Relaxed structures: KTiPBr2

In KTiPBr2, one P atom in 7 was replaced by Se or Sn. All runs used one cell of 35 atoms, in which the atoms and the lattice relaxed.

KTiPBr2 (P-6m2), relaxed in r2SCAN (VASP):
{"group": "P-6m2", "cell": {"a": 4.194, "c": 9.347}, "sites": [["Br", "2i", "2/3", "1/3", 0.2787], ["K", "1d", "1/3", "2/3", 0.5], ["P", "1a", 0, 0, 0], ["Ti", "1e", "2/3", "1/3", 0]]}

Se substituting for P in KTiPBr2 (P-6m2), 1 in 7, relaxed in r2SCAN (VASP):
{"group": "P-6", "cell": {"a": 11.144, "c": 9.327}, "sites": [["Br", "2h", "1/3", "2/3", 0.2796], ["Br", "6l", 0.0468, 0.2406, 0.2793], ["Br", "6l", 0.4705, 0.373, 0.2785], ["K", "1f", "2/3", "1/3", 0.5], ["K", "3k", 0.0925, 0.479, 0.5], ["K", "3k", 0.2335, 0.1882, 0.5], ["P", "3j", 0.1445, 0.7147, 0], ["P", "3j", 0.4327, 0.1386, 0], ["Se", "1a", 0, 0, 0], ["Ti", "1c", "1/3", "2/3", 0], ["Ti", "3j", 0.0497, 0.2491, 0], ["Ti", "3j", 0.4727, 0.3765, 0]]}

Se substituting for P in KTiPBr2 (P-6m2), 1 in 7, relaxed in PBEsol (GPAW):
{"group": "P-6", "cell": {"a": 11.06, "c": 9.204}, "sites": [["Br", "2h", "1/3", "2/3", 0.2798], ["Br", "6l", 0.0472, 0.2413, 0.2796], ["Br", "6l", 0.4704, 0.3725, 0.2788], ["K", "1f", "2/3", "1/3", 0.5], ["K", "3k", 0.0923, 0.4795, 0.5], ["K", "3k", 0.2334, 0.1878, 0.5], ["P", "3j", 0.1441, 0.7142, 0], ["P", "3j", 0.4327, 0.1385, 0], ["Se", "1a", 0, 0, 0], ["Ti", "1c", "1/3", "2/3", 0], ["Ti", "3j", 0.0497, 0.2486, 0], ["Ti", "3j", 0.4725, 0.376, 0]]}

Sn substituting for P in KTiPBr2 (P-6m2), 1 in 7, relaxed in r2SCAN (VASP):
{"group": "P-6", "cell": {"a": 11.3, "c": 9.243}, "sites": [["Br", "2h", "1/3", "2/3", 0.2863], ["Br", "6l", 0.0462, 0.8185, 0.2737], ["Br", "6l", 0.4697, 0.0981, 0.2824], ["K", "1f", "2/3", "1/3", 0.5], ["K", "3k", 0.0908, 0.6191, 0.5], ["K", "3k", 0.2372, 0.0472, 0.5], ["P", "3j", 0.1413, 0.4388, 0], ["P", "3j", 0.4388, 0.2977, 0], ["Sn", "1a", 0, 0, 0], ["Ti", "1c", "1/3", "2/3", 0], ["Ti", "3j", 0.0589, 0.7833, 0], ["Ti", "3j", 0.4746, 0.0995, 0]]}

Sn substituting for P in KTiPBr2 (P-6m2), 1 in 7, relaxed in PBEsol (GPAW):
{"group": "P-6", "cell": {"a": 11.216, "c": 9.114}, "sites": [["Br", "2i", "2/3", "1/3", 0.2866], ["Br", "6l", 0.098, 0.6275, 0.2829], ["Br", "6l", 0.2258, 0.0465, 0.2735], ["K", "1d", "1/3", "2/3", 0.5], ["K", "3k", 0.0481, 0.8098, 0.5], ["K", "3k", 0.4708, 0.0912, 0.5], ["P", "3j", 0.1414, 0.438, 0], ["P", "3j", 0.4391, 0.2986, 0], ["Sn", "1a", 0, 0, 0], ["Ti", "1e", "2/3", "1/3", 0], ["Ti", "3j", 0.0998, 0.6252, 0], ["Ti", "3j", 0.2759, 0.0593, 0]]}
